Relaxed surfaces of BaSrTeZnO6 (F-43m)

Miller indices refer to the conventional cell with roughly a = 8.0 Å. A slab's termination, or an adsorbate's site, needn't be the most stable one. Unless it was free, the lattice is the bulk crystal's, which may come from another functional.

A (111) slab (6 Ba, 36 O, 6 Sr, 6 Te and 6 Zn atoms), relaxed in r2SCAN+rVV10 with the first 22 atoms held:
60
Lattice="5.6737 0 0 0 9.8271 0 0 0 29.6976" pbc="T T F"
Zn 0 0 12.533
Zn 2.837 4.914 12.533
O 1.475 0.851 13.736
O 4.199 0.851 13.736
O 2.837 3.211 13.736
Sr 0 3.276 13.691
O 1.362 5.765 13.736
O 4.311 5.765 13.736
O 0 8.124 13.736
Sr 2.837 8.189 13.691
Te 2.837 1.638 14.849
Te 0 6.551 14.849
Ba 0 0 16.007
O 2.837 0.065 15.961
O 1.475 2.424 15.961
O 4.199 2.424 15.961
Ba 2.837 4.914 16.007
O 0 4.978 15.961
O 1.362 7.338 15.961
O 4.311 7.338 15.961
Zn 0 3.276 17.165
Zn 2.837 8.189 17.165
Zn 0 6.599 8.472
O 1.463 7.648 8.84
O 4.211 7.648 8.84
O 0 4.863 9.06
O 2.837 0.052 9.225
Sr 0 0.179 9.192
O 1.372 2.518 9.186
O 4.302 2.518 9.186
Sr 2.837 4.564 9.233
Te 2.837 8.235 10.077
Te 0 3.26 10.21
O 2.837 6.515 10.983
O 1.471 8.855 11.346
O 4.203 8.855 11.346
Ba 2.837 1.599 11.351
O 0 1.7 11.387
O 1.342 4.099 11.356
O 4.331 4.099 11.356
Ba 0 6.561 11.466
Sr 0 6.535 18.084
O 0 1.548 18.281
Sr 2.837 1.663 18.442
O 1.424 4.267 18.37
O 4.25 4.267 18.37
O 1.327 8.903 18.395
O 4.347 8.903 18.395
O 2.837 6.551 18.569
Te 0 0.005 19.472
Te 2.837 4.895 19.555
O 1.394 0.797 20.441
O 4.279 0.797 20.441
O 2.837 3.253 20.423
Ba 0 3.117 20.686
Ba 2.837 8.401 20.693
O 1.53 5.583 20.821
O 4.144 5.583 20.821
O 0 8.352 20.79
Zn 0 6.548 21.037

A (110) slab (4 Ba, 24 O, 4 Sr, 4 Te and 4 Zn atoms), relaxed in r2SCAN+rVV10 with the first 16 atoms held:
40
Lattice="5.6737 0 0 0 8.0238 0 0 0 27.0351" pbc="T T F"
Zn 2.837 0 12.099
Ba 0 2.006 12.099
O 2.837 2.085 12.099
Te 2.837 4.012 12.099
O 2.837 5.939 12.099
Sr 0 6.018 12.099
O 1.475 4.012 13.461
O 4.199 4.012 13.461
O 1.362 0 13.574
O 4.311 0 13.574
Te 0 0 14.936
O 0 1.927 14.936
Sr 2.837 2.006 14.936
Zn 0 4.012 14.936
Ba 2.837 6.018 14.936
O 0 6.097 14.936
O 1.454 0.06 8.039
O 4.22 0.06 8.039
Ba 2.837 6.128 9.136
Te 0 0.018 9.178
Sr 2.837 1.714 9.346
O 0 2.053 9.311
O 0 5.984 9.292
Zn 0 4.012 9.504
O 1.524 4.017 10.707
O 4.149 4.017 10.707
O 1.328 8 10.66
O 4.346 8 10.66
O 1.313 0.005 16.328
O 4.361 0.005 16.328
O 1.509 3.988 16.375
O 4.165 3.988 16.375
Zn 2.837 0 17.531
O 2.837 1.972 17.743
Sr 0 5.726 17.689
O 2.837 6.065 17.724
Ba 0 2.116 17.899
Te 2.837 4.03 17.857
O 1.383 4.072 18.996
O 4.291 4.072 18.996

A (210) slab (6 Ba, 36 O, 6 Sr, 6 Te and 6 Zn atoms), relaxed in r2SCAN+rVV10 with the first 30 atoms held:
60
Lattice="8.0238 0 0 -4.0119 8.9709 0 0 0 27.3557" pbc="T T F"
O 4.012 5.312 11.417
Sr 2.006 0.897 11.453
Ba 6.018 0.897 11.453
O 0 5.453 11.488
O 4.012 2.727 12.279
O -1.927 7.177 12.35
Te 0 7.177 12.35
O 1.927 7.177 12.35
Zn 4.012 7.177 12.35
O 0 2.656 12.421
Sr -2.006 4.485 13.247
Ba 2.006 4.485 13.247
O 0 8.9 13.212
O 0 0.071 13.283
Te 0 1.794 14.144
O 1.927 1.794 14.144
Zn 4.012 1.794 14.144
O 6.097 1.794 14.144
O 0 6.315 14.073
O 4.012 6.244 14.215
O 0 3.517 15.006
Ba -2.006 8.074 15.041
Sr 2.006 8.074 15.041
O 4.012 3.659 15.077
O 0 0.933 15.867
O -2.085 5.383 15.938
Zn 0 5.383 15.938
O 2.085 5.383 15.938
Te 4.012 5.383 15.938
O 4.012 0.862 16.009
O 4.012 7.323 7.881
O 2.04 8.839 8.83
O -2.025 8.879 8.838
Te 4.028 8.899 8.838
O 3.967 4.55 8.921
Zn 4.032 0.183 8.965
O 0.029 1.662 9.572
Ba -2.068 6.178 9.566
Sr 2.235 6.242 9.773
O 3.912 1.809 9.875
Te 3.989 3.578 10.509
O 4.036 8.053 10.529
Zn 0.005 3.471 10.638
O 5.982 3.635 10.643
O 2.008 3.676 10.616
O 0.012 7.944 10.565
Sr 2.184 2.676 16.777
O 4.007 7.082 16.847
O 0.035 7.343 16.766
Ba 6.036 2.747 16.979
Zn 3.999 8.896 17.531
O 4.019 4.571 17.668
O -2.06 8.932 17.714
O 2.034 8.939 17.746
Te 4.006 0.036 17.82
O -0.051 4.614 17.818
Sr -1.796 6.308 18.285
O 3.945 1.757 18.498
Ba 1.827 6.158 18.545
O -0.072 7.857 19.316

A (111) slab (10 Ba, 60 O, 10 Sr, 10 Te and 10 Zn atoms), relaxed in r2SCAN+rVV10 with the first 38 atoms held:
100
Lattice="5.6737 0 0 0 9.8271 0 0 0 38.9627" pbc="T T F"
Ba 0 0 16.007
O 2.837 0.065 15.961
O 1.475 2.424 15.961
O 4.199 2.424 15.961
Ba 2.837 4.914 16.007
O 0 4.978 15.961
O 1.362 7.338 15.961
O 4.311 7.338 15.961
Zn 0 3.276 17.165
Zn 2.837 8.189 17.165
Sr 2.837 1.638 18.323
Sr 0 6.551 18.323
O 0 1.573 18.369
O 1.475 4.127 18.369
O 4.199 4.127 18.369
O 2.837 6.487 18.369
O 1.362 9.041 18.369
O 4.311 9.041 18.369
Te 0 0 19.481
Te 2.837 4.914 19.481
O 1.362 0.787 20.594
O 4.311 0.787 20.594
Ba 0 3.276 20.639
O 2.837 3.34 20.594
O 1.475 5.7 20.594
O 4.199 5.7 20.594
Ba 2.837 8.189 20.639
O 0 8.254 20.594
Zn 2.837 1.638 21.798
Zn 0 6.551 21.798
Sr 0 0 22.956
O 1.362 2.489 23.002
O 4.311 2.489 23.002
O 0 4.849 23.002
Sr 2.837 4.914 22.956
O 1.475 7.403 23.002
O 4.199 7.403 23.002
O 2.837 9.762 23.002
Zn 0 6.596 8.486
O 1.459 7.667 8.803
O 4.215 7.667 8.803
O 0 4.859 9.07
O 2.837 0.052 9.221
Sr 0 0.167 9.166
O 1.37 2.508 9.178
O 4.304 2.508 9.178
Sr 2.837 4.547 9.221
Te 2.837 8.223 10.05
Te 0 3.247 10.206
O 2.837 6.494 10.922
Ba 2.837 1.585 11.338
O 1.475 8.837 11.334
O 4.199 8.837 11.334
O 0 1.679 11.382
O 1.343 4.074 11.359
O 4.331 4.074 11.359
Ba 0 6.546 11.482
Zn 2.837 4.888 12.533
Zn 0 9.793 12.502
O 1.476 0.837 13.743
O 4.197 0.837 13.743
Sr 0 3.219 13.663
O 2.837 3.214 13.748
O 1.375 5.799 13.717
O 4.299 5.799 13.717
Sr 2.837 8.248 13.669
O 0 8.135 13.754
Te 2.837 1.637 14.848
Te 0 6.557 14.857
Te 0 3.272 24.092
Te 2.837 8.192 24.126
O 0 1.701 25.208
O 1.366 4.045 25.232
O 4.308 4.045 25.232
O 2.837 6.608 25.233
O 1.469 8.995 25.214
O 4.204 8.995 25.214
Ba 2.837 1.614 25.301
Ba 0 6.571 25.282
Zn 2.837 4.935 26.476
Zn 0 9.821 26.474
Sr 0 3.257 27.317
O 0 8.097 27.557
O 1.424 0.985 27.663
O 4.249 0.985 27.663
O 1.325 5.628 27.687
O 4.349 5.628 27.687
Sr 2.837 8.226 27.744
O 2.837 3.277 27.861
Te 2.837 1.626 28.848
Te 0 6.56 28.761
O 1.394 7.36 29.723
O 4.279 7.36 29.723
O 2.837 9.812 29.721
Ba 2.837 5.129 29.988
Ba 0 9.678 29.986
O 1.53 2.312 30.114
O 4.144 2.312 30.114
O 0 5.096 30.092
Zn 0 3.285 30.282
